Relaxed structures: P63/mmc Hf(10-10) on Pm-3m LaPb3(100)

3 cells of Hf(10-10) on 2 of LaPb3(100), with [0001] along [010]; the film is strained by +3.1% and −2.0% in the plane and −0.7% along its normal. The learned potential PET-MAD placed the film on the substrate, for up to three pairs of terminations. DFT then relaxed up to 6 Å on each side of the interface, with the rest of the substrate held and the rest of the film rigid, and the same atoms of each slab alone.

The interface (Hf30La6Pb18), relaxed in r2SCAN+rVV10:
54
Lattice="4.921 0 0 0 9.842 0 0 0 40.32" pbc="T T F"
Pb 2.449 2.46 7.027
Pb 2.449 7.381 7.027
La 4.911 0.003 7.259
La 4.911 4.924 7.259
Pb 2.459 0.008 9.521
Pb 4.92 2.463 9.52
Pb 2.459 4.929 9.521
Pb 4.92 7.384 9.52
La 0 0 11.958
Pb 2.461 2.461 11.958
La 0 4.921 11.958
Pb 2.461 7.382 11.958
Pb 2.461 0 14.418
Pb 0 2.461 14.418
Pb 2.461 4.921 14.418
Pb 0 7.382 14.418
Pb 2.467 2.494 16.79
Pb 2.467 7.346 16.79
La 4.912 9.841 16.797
La 0.016 4.92 17.169
Pb 0.014 2.192 19.175
Pb 0.015 7.649 19.176
Pb 2.478 -0.001 19.452
Pb 2.484 4.921 19.761
Hf 0.028 9.84 21.458
Hf 0.032 3.429 21.739
Hf 0.032 6.411 21.741
Hf 2.492 1.632 22.353
Hf 2.492 8.209 22.355
Hf 2.493 4.919 22.678
Hf 0.032 1.62 24.25
Hf 0.032 8.217 24.252
Hf 0.033 4.919 24.425
Hf 2.493 3.226 25.207
Hf 2.493 6.613 25.206
Hf 2.493 9.84 25.152
Hf 0.033 3.279 27.075
Hf 0.033 6.559 27.075
Hf 0.033 9.84 27.075
Hf 2.493 1.638 27.938
Hf 2.493 4.919 27.938
Hf 2.493 8.2 27.938
Hf 0.029 1.637 29.801
Hf 0.029 4.918 29.801
Hf 0.029 8.198 29.801
Hf 2.491 3.277 30.686
Hf 2.491 6.558 30.686
Hf 2.491 9.838 30.686
Hf 0.034 3.274 32.491
Hf 0.034 6.555 32.491
Hf 0.034 9.836 32.491
Hf 2.495 1.633 33.351
Hf 2.495 4.914 33.351
Hf 2.495 8.195 33.351

The strained slab of P63/mmc Hf(10-10) alone (Hf30), relaxed in r2SCAN+rVV10:
30
Lattice="4.921 0 0 0 9.842 0 0 0 25.6" pbc="T T F"
Hf 0.044 3.277 6.956
Hf 0.044 6.556 6.955
Hf 0.044 9.839 6.954
Hf 2.504 1.636 7.783
Hf 2.504 4.917 7.782
Hf 2.504 8.198 7.783
Hf 0.043 1.634 9.624
Hf 0.043 4.915 9.624
Hf 0.043 8.196 9.623
Hf 2.504 3.275 10.48
Hf 2.503 6.556 10.48
Hf 2.503 9.837 10.481
Hf 0.044 3.274 12.372
Hf 0.044 6.555 12.372
Hf 0.044 9.835 12.372
Hf 2.504 1.634 13.235
Hf 2.504 4.914 13.235
Hf 2.504 8.195 13.235
Hf 0.04 1.633 15.098
Hf 0.04 4.913 15.098
Hf 0.04 8.194 15.098
Hf 2.502 3.272 15.983
Hf 2.502 6.553 15.983
Hf 2.502 9.834 15.983
Hf 0.045 3.27 17.788
Hf 0.045 6.55 17.788
Hf 0.045 9.831 17.788
Hf 2.506 1.629 18.648
Hf 2.506 4.909 18.648
Hf 2.506 8.19 18.648

The interface (Hf30La6Pb18), relaxed in r2SCAN+rVV10:
54
Lattice="4.921 0 0 0 9.842 0 0 0 40.32" pbc="T T F"
Pb 0.003 2.462 6.822
Pb 2.453 4.913 6.815
Pb 0.003 7.383 6.822
Pb 2.453 9.835 6.815
Pb 2.459 2.455 9.081
Pb 2.459 7.376 9.081
La 4.914 4.917 9.581
La 4.914 9.838 9.581
Pb 2.461 0 11.913
Pb 0 2.461 11.913
Pb 2.461 4.921 11.913
Pb 0 7.382 11.913
La 0 0 14.374
Pb 2.461 2.461 14.374
La 0 4.921 14.374
Pb 2.461 7.382 14.374
Pb 0.001 2.465 16.759
Pb 2.462 5.005 16.819
Pb 2.462 9.761 16.819
Pb 0.001 7.382 16.905
Pb 2.463 2.461 18.897
La 0.004 0.064 19.309
La 0.004 4.869 19.32
Pb 2.464 7.394 19.476
Hf 2.466 2.49 21.794
Hf 2.467 5.619 21.864
Hf 2.467 9.197 21.857
Hf 0.006 7.409 22.526
Hf 0.006 0.87 22.711
Hf 0.006 4.104 22.718
Hf 2.467 0.884 24.548
Hf 2.467 7.41 24.456
Hf 2.467 4.092 24.552
Hf 0.006 5.799 25.339
Hf 0.006 9.02 25.338
Hf 0.006 2.487 25.423
Hf 2.467 2.489 27.261
Hf 2.467 5.77 27.261
Hf 2.467 9.05 27.261
Hf 0.006 0.849 28.124
Hf 0.006 4.129 28.124
Hf 0.006 7.41 28.124
Hf 2.463 0.848 29.986
Hf 2.463 4.128 29.986
Hf 2.463 7.409 29.986
Hf 0.004 2.487 30.871
Hf 0.004 5.768 30.871
Hf 0.004 9.049 30.871
Hf 2.468 2.485 32.676
Hf 2.468 5.765 32.676
Hf 2.468 9.046 32.676
Hf 0.008 0.844 33.536
Hf 0.008 4.124 33.536
Hf 0.008 7.405 33.536
